Relaxed crystal structures

RbC6F (P3m1), relaxed in r2SCAN+rVV10:
{"group": "P3m1", "cell": {"a": 4.263, "c": 6.557}, "sites": [["Rb", "1a", 0, 0, 0.465], ["F", "1b", "1/3", "2/3", 0.5536], ["C", "6e", 0.3332, 0.0003, -0.0178]]}

Rb6C36ClF5 (Pm), relaxed in r2SCAN+rVV10:
{"group": "Pm", "cell": {"a": 4.25, "b": 7.384, "c": 19.202, "beta": 92.25}, "sites": [["Rb", "2c", 0.4171, 0.2503, 0.5026], ["Rb", "1a", 0.9428, 0, 0.6481], ["Rb", "1b", 0.942, 0.5, 0.6433], ["Rb", "2c", 0.4686, 0.2817, 0.7935], ["F", "1a", 0.9179, 0, 0.5071], ["F", "1b", 0.917, 0.5, 0.5023], ["F", "2c", 0.4429, 0.2498, 0.6482], ["F", "1b", 0.9671, 0.5, 0.7851], ["Cl", "1a", 0.9736, 0, 0.8217], ["C", "1a", 0.3352, 0, -0.0138], ["C", "1a", 0.6683, 0, -0.0138], ["C", "2c", 0.3345, 0.3331, -0.0152], ["C", "2c", 0.6684, 0.3331, -0.0152], ["C", "2c", 0.835, 0.1665, -0.0142], ["C", "2c", 0.1683, 0.1665, -0.0142], ["C", "1b", 0.8347, 0.5, -0.0157], ["C", "1b", 0.168, 0.5, -0.0157], ["C", "1a", 0.0277, 0, 0.16], ["C", "1a", 0.3612, 0, 0.16], ["C", "2c", 0.0277, 0.3333, 0.1599], ["C", "2c", 0.3612, 0.3333, 0.1599], ["C", "2c", 0.5277, 0.1667, 0.16], ["C", "2c", 0.8612, 0.1667, 0.16], ["C", "1b", 0.5277, 0.5, 0.1599], ["C", "1b", 0.8612, 0.5, 0.1599], ["C", "1a", 0.7196, 0, 0.334], ["C", "1a", 0.0527, 0, 0.334], ["C", "2c", 0.7196, 0.3333, 0.3347], ["C", "2c", 0.0529, 0.3333, 0.3347], ["C", "2c", 0.2192, 0.1666, 0.334], ["C", "2c", 0.5531, 0.1666, 0.334], ["C", "1b", 0.2196, 0.5, 0.335], ["C", "1b", 0.5531, 0.5, 0.335]]}

Rb6C36ClF5 (Pm), no spin, relaxed in r2SCAN+rVV10:
{"group": "Pm", "cell": {"a": 4.25, "b": 7.384, "c": 19.145, "beta": 92.23}, "sites": [["Rb", "2c", 0.9171, 0.2483, 0.5026], ["Rb", "1a", 0.4426, 0, 0.6483], ["Rb", "1b", 0.4418, 0.5, 0.6436], ["Rb", "2c", 0.9683, 0.2823, 0.7946], ["F", "1a", 0.4178, 0, 0.5069], ["F", "1b", 0.4171, 0.5, 0.5019], ["F", "2c", 0.9427, 0.25, 0.6486], ["F", "1b", 0.4668, 0.5, 0.7861], ["Cl", "1a", 0.4729, 0, 0.8209], ["C", "1a", 0.3351, 0, -0.0144], ["C", "1a", 0.6681, 0, -0.0144], ["C", "2c", 0.3344, 0.3331, -0.017], ["C", "2c", 0.6678, 0.3331, -0.0171], ["C", "2c", 0.8346, 0.1664, -0.0154], ["C", "2c", 0.1682, 0.1664, -0.0154], ["C", "1b", 0.8341, 0.5, -0.0177], ["C", "1b", 0.1679, 0.5, -0.0177], ["C", "1a", 0.0276, 0, 0.1593], ["C", "1a", 0.3611, 0, 0.1593], ["C", "2c", 0.0276, 0.3333, 0.159], ["C", "2c", 0.3611, 0.3333, 0.1589], ["C", "2c", 0.5276, 0.1667, 0.1592], ["C", "2c", 0.8611, 0.1667, 0.1591], ["C", "1b", 0.5276, 0.5, 0.1589], ["C", "1b", 0.861, 0.5, 0.1588], ["C", "1a", 0.7194, 0, 0.3347], ["C", "1a", 0.053, 0, 0.3347], ["C", "2c", 0.719, 0.3334, 0.3336], ["C", "2c", 0.0529, 0.3334, 0.3335], ["C", "2c", 0.2195, 0.1667, 0.3344], ["C", "2c", 0.5528, 0.1667, 0.3344], ["C", "1b", 0.2194, 0.5, 0.3335], ["C", "1b", 0.5525, 0.5, 0.3335]]}

Rb5LiC36F6 (Pm), relaxed in r2SCAN+rVV10:
{"group": "Pm", "cell": {"a": 4.243, "b": 7.365, "c": 18.492, "beta": 96.13}, "sites": [["Rb", "1b", 0.3443, 0.5, 0.5328], ["Rb", "1a", 0.3481, 0, 0.5401], ["Rb", "2c", 0.9211, 0.2519, 0.6859], ["Rb", "1b", 0.3533, 0.5, 0.8301], ["Li", "1a", 0.6308, 0, 0.801], ["F", "2c", 0.846, 0.2464, 0.5384], ["F", "1a", 0.4372, 0, 0.7024], ["F", "1b", 0.4113, 0.5, 0.6812], ["F", "2c", 0.7831, 0.225, 0.8246], ["C", "1a", 0.2516, 0, -0.004], ["C", "1a", 0.5853, 0, -0.004], ["C", "2c", 0.2521, 0.3331, -0.003], ["C", "2c", 0.5858, 0.3331, -0.0029], ["C", "2c", 0.7521, 0.1665, -0.0037], ["C", "2c", 0.0851, 0.1665, -0.0037], ["C", "1b", 0.7522, 0.5, -0.0027], ["C", "1b", 0.0858, 0.5, -0.0028], ["C", "1a", 0.6751, 0, 0.1789], ["C", "1a", 0.0085, 0, 0.1789], ["C", "2c", 0.6752, 0.3333, 0.179], ["C", "2c", 0.0086, 0.3333, 0.179], ["C", "2c", 0.1751, 0.1667, 0.1789], ["C", "2c", 0.5085, 0.1667, 0.179], ["C", "1b", 0.1752, 0.5, 0.179], ["C", "1b", 0.5086, 0.5, 0.179], ["C", "1a", 0.098, 0, 0.3604], ["C", "1a", 0.4319, 0, 0.3605], ["C", "2c", 0.0984, 0.3333, 0.3609], ["C", "2c", 0.432, 0.3333, 0.361], ["C", "2c", 0.5986, 0.1666, 0.3608], ["C", "2c", 0.9316, 0.1666, 0.3608], ["C", "1b", 0.5986, 0.5, 0.3611], ["C", "1b", 0.9319, 0.5, 0.3612]]}

Rb7LiC48Cl8 (Pm), relaxed in r2SCAN+rVV10:
{"group": "Pm", "cell": {"a": 4.255, "b": 9.813, "c": 22.692, "beta": 86.41}, "sites": [["Rb", "2c", 0.3854, 0.2509, 0.4345], ["Rb", "1a", 0.8372, 0, 0.576], ["Rb", "1b", 0.8355, 0.5, 0.581], ["Rb", "2c", 0.2867, 0.2476, 0.7248], ["Rb", "1b", 1.2451, 0.5, 0.8491], ["Li", "1a", 0.7542, 0, 0.8215], ["Cl", "1a", 0.8851, 0, 0.4355], ["Cl", "1b", 0.8841, 0.5, 0.4384], ["Cl", "2c", 0.3359, 0.2498, 0.58], ["Cl", "1a", 0.789, 0, 0.718], ["Cl", "1b", 0.786, 0.5, 0.727], ["Cl", "2c", 0.7466, 0.229, 0.8444], ["C", "1a", 0.5315, 0, -0.0081], ["C", "1a", 0.8647, 0, -0.0082], ["C", "2c", 0.5314, 0.2498, -0.0075], ["C", "2c", 0.8643, 0.2498, -0.0075], ["C", "1b", 0.5312, 0.5, -0.008], ["C", "1b", 0.8648, 0.5, -0.008], ["C", "2c", 1.0314, 0.125, -0.0079], ["C", "2c", 0.3646, 0.125, -0.0079], ["C", "2c", 1.0312, 0.3747, -0.0077], ["C", "2c", 0.3647, 0.3747, -0.0077], ["C", "1a", 0.1504, 0, 0.1404], ["C", "1a", 0.4837, 0, 0.1404], ["C", "2c", 0.1504, 0.25, 0.1405], ["C", "2c", 0.4836, 0.25, 0.1405], ["C", "1b", 0.1504, 0.5, 0.1405], ["C", "1b", 0.4837, 0.5, 0.1404], ["C", "2c", 0.6504, 0.125, 0.1405], ["C", "2c", 0.9836, 0.125, 0.1404], ["C", "2c", 0.6504, 0.375, 0.1405], ["C", "2c", 0.9837, 0.375, 0.1405], ["C", "1a", 0.7699, 0, 0.2873], ["C", "1a", 0.1027, 0, 0.2873], ["C", "2c", 0.7694, 0.25, 0.288], ["C", "2c", 0.1028, 0.25, 0.288], ["C", "1b", 0.7698, 0.5, 0.2877], ["C", "1b", 0.1026, 0.5, 0.2877], ["C", "2c", 0.2695, 0.1249, 0.2876], ["C", "2c", 0.6029, 0.1249, 0.2876], ["C", "2c", 0.2694, 0.3751, 0.2879], ["C", "2c", 0.6029, 0.3751, 0.2879]]}

Rb5NaC36F6 (Pm), no spin, relaxed in r2SCAN+rVV10:
{"group": "Pm", "cell": {"a": 4.242, "b": 7.369, "c": 18.539, "beta": 95.4}, "sites": [["Rb", "1b", 0.3443, 0.5, 0.5328], ["Rb", "1a", 0.3472, 0, 0.5396], ["Rb", "2c", 0.9099, 0.2521, 0.6848], ["Rb", "1b", 0.3895, 0.5, 0.8307], ["Na", "1a", 0.5927, 0, 0.8164], ["F", "2c", 0.8455, 0.2474, 0.5371], ["F", "1a", 0.4181, 0, 0.6975], ["F", "1b", 0.4038, 0.5, 0.6811], ["F", "2c", 0.8763, 0.2458, 0.8297], ["C", "1a", 0.2799, 0, -0.0022], ["C", "1a", 0.6139, 0, -0.0022], ["C", "2c", 0.2805, 0.3332, -0.0013], ["C", "2c", 0.6141, 0.3332, -0.0013], ["C", "2c", 0.7806, 0.1666, -0.002], ["C", "2c", 0.1136, 0.1666, -0.002], ["C", "1b", 0.7806, 0.5, -0.0012], ["C", "1b", 0.1141, 0.5, -0.0012], ["C", "1a", 0.6938, 0, 0.1798], ["C", "1a", 0.0272, 0, 0.1798], ["C", "2c", 0.6938, 0.3333, 0.1799], ["C", "2c", 0.0273, 0.3333, 0.1799], ["C", "2c", 0.1938, 0.1667, 0.1798], ["C", "2c", 0.5272, 0.1667, 0.1799], ["C", "1b", 0.1938, 0.5, 0.1799], ["C", "1b", 0.5273, 0.5, 0.18], ["C", "1a", 0.1072, 0, 0.3607], ["C", "1a", 0.4412, 0, 0.3607], ["C", "2c", 0.1076, 0.3333, 0.3612], ["C", "2c", 0.4413, 0.3333, 0.3613], ["C", "2c", 0.6079, 0.1666, 0.3611], ["C", "2c", 0.9409, 0.1666, 0.3611], ["C", "1b", 0.6078, 0.5, 0.3614], ["C", "1b", 0.9413, 0.5, 0.3615]]}

Rb7LiC48Cl8 (Pm), relaxed in r2SCAN+rVV10:
{"group": "Pm", "cell": {"a": 4.251, "b": 9.823, "c": 22.105, "beta": 91.83}, "sites": [["Rb", "1a", 0.4086, 0, 0.4515], ["Rb", "1b", 0.4093, 0.5, 0.4557], ["Rb", "2c", 0.9331, 0.2401, 0.602], ["Rb", "1b", 0.953, 0.5, 0.7226], ["Rb", "2c", 0.9736, 0.2467, 0.8476], ["Li", "1a", 0.4555, 0, 0.7382], ["Cl", "2c", 0.9091, 0.2506, 0.4546], ["Cl", "1a", 0.432, 0, 0.5954], ["Cl", "1b", 0.4331, 0.5, 0.6021], ["Cl", "2c", 0.4535, 0.2342, 0.7258], ["Cl", "1a", 0.4737, 0, 0.8486], ["Cl", "1b", 0.4734, 0.5, 0.8467], ["C", "1a", 0.3322, 0, -0.0004], ["C", "1a", 0.665, 0, -0.0004], ["C", "2c", 0.3317, 0.25, -0.0011], ["C", "2c", 0.6652, 0.25, -0.0012], ["C", "1b", 0.3321, 0.5, -0.0007], ["C", "1b", 0.665, 0.5, -0.0007], ["C", "2c", 0.8318, 0.1249, -0.0007], ["C", "2c", 0.1653, 0.1249, -0.0008], ["C", "2c", 0.8317, 0.3751, -0.0009], ["C", "2c", 0.1652, 0.3751, -0.001], ["C", "1a", 0.0245, 0, 0.1506], ["C", "1a", 0.3578, 0, 0.1506], ["C", "2c", 0.0245, 0.25, 0.1506], ["C", "2c", 0.3578, 0.25, 0.1506], ["C", "1b", 0.0245, 0.5, 0.1506], ["C", "1b", 0.3578, 0.5, 0.1506], ["C", "2c", 0.5245, 0.125, 0.1506], ["C", "2c", 0.8578, 0.125, 0.1506], ["C", "2c", 0.5245, 0.375, 0.1506], ["C", "2c", 0.8578, 0.375, 0.1506], ["C", "1a", 0.7173, 0, 0.3022], ["C", "1a", 0.0508, 0, 0.3022], ["C", "2c", 0.7176, 0.25, 0.3019], ["C", "2c", 0.0504, 0.25, 0.3019], ["C", "1b", 0.7174, 0.5, 0.3026], ["C", "1b", 0.0509, 0.5, 0.3026], ["C", "2c", 0.2172, 0.1251, 0.302], ["C", "2c", 0.5508, 0.1251, 0.302], ["C", "2c", 0.2173, 0.3749, 0.3023], ["C", "2c", 0.5508, 0.3749, 0.3023]]}
